Relaxed surfaces of Ho (P63/mmc)

Miller indices refer to the conventional cell with roughly a = 3.6 Å, c = 5.6 Å. A slab's termination, or an adsorbate's site, needn't be the most stable one. Unless it was free, the lattice is the bulk crystal's, which may come from another functional.

A (0001) slab (Ho4, net moment 2.3 μB), relaxed in r2SCAN:
4
Lattice="3.5767 0 0 -1.7884 3.0975 0 0 0 23.921" pbc="T T F"
Ho 1.788 1.033 7.72
Ho 0 2.065 10.484
Ho 1.788 1.033 13.437
Ho 0 2.065 16.201

A (0001) slab with H2O added as an adsorbate (H2Ho12O, net moment 4.3 μB), relaxed in r2SCAN with the first 6 atoms held:
15
Lattice="0 6.1951 0 -5.3651 3.0975 0 0 0 23.921" pbc="T T F"
Ho -1.788 1.033 6.47
Ho -3.577 4.13 6.47
Ho 0 4.13 6.47
Ho -3.577 2.065 9.234
Ho 0 2.065 9.234
Ho -1.788 5.163 9.234
Ho -1.769 1.04 12.111
Ho -3.589 4.141 12.124
Ho -5.36 7.212 12.112
Ho -1.772 5.182 14.827
Ho -3.579 8.244 14.82
Ho -5.361 5.164 15.101
O -5.152 5.074 17.469
H -5.015 4.134 17.681
H -4.307 5.522 17.655

A (0001) slab with NH3 added as an adsorbate (H3Ho12N, net moment 4.3 μB), relaxed in r2SCAN with the first 6 atoms held:
16
Lattice="0 6.1951 0 -5.3651 3.0975 0 0 0 23.921" pbc="T T F"
Ho -1.788 1.033 6.47
Ho -3.577 4.13 6.47
Ho 0 4.13 6.47
Ho -3.577 2.065 9.234
Ho 0 2.065 9.234
Ho -1.788 5.163 9.234
Ho -1.803 1.042 12.116
Ho -3.576 4.112 12.116
Ho -5.347 7.237 12.116
Ho -5.363 5.164 14.82
Ho -1.786 5.163 14.818
Ho -3.574 2.066 15.127
N -3.566 2.071 17.581
H -3.539 3.023 17.936
H -4.401 7.812 17.942
H -2.752 7.769 17.934
